Relaxed surfaces of CaCu3Ru4O12 (Im-3)

Miller indices refer to the conventional cell with roughly a = 7.4 Å. A slab's termination, or an adsorbate's site, needn't be the most stable one. Unless it was free, the lattice is the bulk crystal's, which may come from another functional.

A (100) slab (3 Ca, 9 Cu, 36 O and 12 Ru atoms, net moment 10.3 μB), relaxed in RPBE with the first 20 atoms held:
60
Lattice="7.5342 0 0 0 7.5342 0 0 0 25.0176" pbc="T T F"
Cu 0 0 11.277
Cu 3.767 0 11.277
O 2.463 1.46 11.277
O 5.071 1.46 11.277
Cu 0 3.767 11.277
Ca 3.767 3.767 11.277
O 2.463 6.074 11.277
O 5.071 6.074 11.277
O 1.46 3.767 12.581
O 6.074 3.767 12.581
O 0 1.304 12.737
O 0 6.231 12.737
Ru 1.884 1.884 13.161
Ru 5.651 1.884 13.161
Ru 1.884 5.651 13.161
Ru 5.651 5.651 13.161
O 3.767 2.463 13.584
O 3.767 5.071 13.584
O 2.307 0 13.741
O 5.227 0 13.741
O 1.463 2.431 7.511
Cu 0.048 3.767 7.491
O 1.463 5.103 7.511
Ca 7.5 0 7.593
O 6.354 2.3 7.572
O 6.354 5.234 7.572
Cu 3.732 0 7.82
Cu 2.943 3.767 7.777
O 2.051 0 8.607
O 5.432 0 8.567
O 3.791 2.377 8.889
O 3.791 5.157 8.889
Ru 5.686 1.935 9.318
Ru 5.686 5.599 9.318
Ru 1.832 1.878 9.418
Ru 1.832 5.656 9.418
O 7.523 1.325 9.842
O 7.523 6.209 9.842
O 1.503 3.767 10.032
O 6.041 3.767 9.996
O 1.267 2.316 15.008
O 6.254 2.325 15.012
Cu 7.532 3.767 14.957
O 1.267 5.218 15.008
O 6.254 5.209 15.012
Ca 7.53 0 15.117
Cu 3.765 3.767 15.072
Cu 3.765 0 15.151
O 2.263 0 16.532
O 5.266 0 16.523
O 3.764 2.366 16.464
O 3.764 5.169 16.464
Ru 1.827 1.994 16.862
Ru 5.704 1.997 16.86
Ru 1.827 5.54 16.862
Ru 5.704 5.537 16.86
O 7.529 1.476 17.32
O 7.529 6.059 17.32
O 1.621 3.767 17.505
O 5.906 3.767 17.516

A (100) slab (3 Ca, 9 Cu, 36 O and 12 Ru atoms, net moment 10.1 μB), relaxed in RPBE with the first 28 atoms held:
60
Lattice="7.5342 0 0 0 7.5342 0 0 0 25.0176" pbc="T T F"
Cu 0.048 3.767 6.241
Ca 7.5 0 6.343
O 6.354 2.3 6.322
O 1.463 2.431 6.261
O 1.463 5.103 6.261
O 6.354 5.234 6.322
Cu 2.943 3.767 6.527
Cu 3.732 0 6.57
O 5.432 0 7.317
O 2.051 0 7.357
O 3.791 2.377 7.639
O 3.791 5.157 7.639
Ru 5.686 1.935 8.068
Ru 5.686 5.599 8.068
Ru 1.832 1.878 8.168
Ru 1.832 5.656 8.168
O 7.523 1.325 8.592
O 7.523 6.209 8.592
O 6.041 3.767 8.746
O 1.503 3.767 8.782
Cu 0 0 10.027
Cu 3.767 0 10.027
O 2.463 1.46 10.027
O 5.071 1.46 10.027
Cu 0 3.767 10.027
Ca 3.767 3.767 10.027
O 2.463 6.074 10.027
O 5.071 6.074 10.027
O 6.065 3.767 11.334
O 1.466 3.767 11.35
O 7.533 1.302 11.486
O 7.533 6.232 11.486
Ru 1.911 1.862 11.911
Ru 5.622 1.859 11.897
Ru 1.911 5.672 11.911
Ru 5.622 5.675 11.897
O 3.768 2.45 12.351
O 3.768 5.084 12.351
O 2.291 0 12.61
O 5.248 0 12.607
Cu 7.529 3.767 13.678
Ca 7.529 0 13.831
O 1.272 2.312 13.758
O 6.244 2.323 13.755
Cu 3.768 3.767 13.839
O 1.272 5.222 13.758
O 6.244 5.211 13.755
Cu 3.767 0 13.976
O 3.765 2.363 15.228
O 3.765 5.171 15.228
O 2.269 0 15.346
O 5.261 0 15.335
Ru 1.824 1.991 15.617
Ru 5.709 1.994 15.61
Ru 1.824 5.543 15.617
Ru 5.709 5.54 15.61
O 7.529 1.472 16.069
O 7.529 6.062 16.069
O 1.61 3.767 16.246
O 5.919 3.767 16.253

A (100) slab (3 Ca, 9 Cu, 36 O and 12 Ru atoms, net moment 10.2 μB), relaxed in RPBE with the first 32 atoms held:
60
Lattice="7.5342 0 0 0 7.5342 0 0 0 25.0176" pbc="T T F"
O 1.621 3.767 6.263
O 5.906 3.767 6.251
O 7.529 1.476 6.447
O 7.529 6.059 6.447
Ru 1.827 1.994 6.906
Ru 5.704 1.997 6.908
Ru 1.827 5.54 6.906
Ru 5.704 5.537 6.908
O 2.263 0 7.235
O 5.266 0 7.245
O 3.764 2.366 7.304
O 3.764 5.169 7.304
Cu 3.765 0 8.617
Ca 7.53 0 8.651
Cu 3.765 3.767 8.695
O 1.267 2.316 8.759
O 6.254 2.325 8.756
Cu 7.532 3.767 8.811
O 1.267 5.218 8.759
O 6.254 5.209 8.756
O 2.307 0 10.027
O 5.227 0 10.027
O 3.767 2.463 10.183
O 3.767 5.071 10.183
Ru 1.884 1.884 10.607
Ru 5.651 1.884 10.607
Ru 1.884 5.651 10.607
Ru 5.651 5.651 10.607
O 0 1.304 11.031
O 0 6.231 11.031
O 1.46 3.767 11.187
O 6.074 3.767 11.187
Cu 3.793 0 12.482
Cu 7.493 0 12.474
O 2.456 1.424 12.494
O 5.101 1.449 12.522
Cu 0.004 3.767 12.477
Ca 3.807 3.767 12.49
O 2.456 6.11 12.494
O 5.101 6.085 12.522
O 1.513 3.767 13.724
O 6.052 3.767 13.777
O 7.526 1.321 13.927
O 7.526 6.213 13.927
Ru 1.836 1.873 14.343
Ru 1.836 5.661 14.343
Ru 5.696 1.935 14.463
Ru 5.696 5.599 14.463
O 3.797 2.377 14.879
O 3.797 5.158 14.879
O 2.056 0 15.162
O 5.441 0 15.22
Cu 3.735 0 15.951
Cu 2.948 3.767 15.981
Ca 7.511 0 16.183
O 6.364 2.302 16.208
O 6.364 5.232 16.208
O 1.471 2.431 16.25
Cu 0.058 3.767 16.28
O 1.471 5.103 16.25

A (100) slab with O added as an adsorbate (3 Ca, 9 Cu, 37 O and 12 Ru atoms, net moment 8.9 μB), relaxed in RPBE with the first 28 atoms held:
61
Lattice="7.5342 0 0 0 7.5342 0 0 0 25.0176" pbc="T T F"
Cu 0.048 3.767 6.241
Ca 7.5 0 6.343
O 6.354 2.3 6.322
O 1.463 2.431 6.261
O 1.463 5.103 6.261
O 6.354 5.234 6.322
Cu 2.943 3.767 6.527
Cu 3.732 0 6.57
O 5.432 0 7.317
O 2.051 0 7.357
O 3.791 2.377 7.639
O 3.791 5.157 7.639
Ru 5.686 1.935 8.068
Ru 5.686 5.599 8.068
Ru 1.832 1.878 8.168
Ru 1.832 5.656 8.168
O 7.523 1.325 8.592
O 7.523 6.209 8.592
O 6.041 3.767 8.746
O 1.503 3.767 8.782
Cu 0 0 10.027
Cu 3.767 0 10.027
O 2.463 1.46 10.027
O 5.071 1.46 10.027
Cu 0 3.767 10.027
Ca 3.767 3.767 10.027
O 2.463 6.074 10.027
O 5.071 6.074 10.027
O 1.464 3.776 11.35
O 6.065 3.763 11.333
O 0.006 1.311 11.482
O 7.525 6.226 11.482
Ru 1.903 1.884 11.928
Ru 5.625 1.866 11.897
Ru 1.906 5.678 11.907
Ru 5.634 5.676 11.91
O 3.771 2.482 12.295
O 3.759 5.102 12.368
O 2.32 0.016 12.54
O 5.249 0.003 12.6
Cu 0.031 3.714 13.712
O 1.204 5.271 13.745
O 6.314 2.238 13.758
O 1.394 2.332 13.779
Cu 3.727 3.782 13.825
O 6.175 5.092 13.757
Cu 3.763 0.025 13.939
Ca 0.081 0.09 13.871
O 3.771 2.332 15.1
O 2.22 7.497 15.22
O 5.242 0.001 15.32
O 3.711 5.17 15.251
Ru 5.691 1.996 15.6
Ru 1.779 5.545 15.599
Ru 5.674 5.553 15.587
Ru 1.897 1.931 15.926
O 0.023 1.465 16.006
O 7.484 6.059 16.048
O 1.507 3.787 16.202
O 5.874 3.751 16.221
O 2.581 1.567 17.447
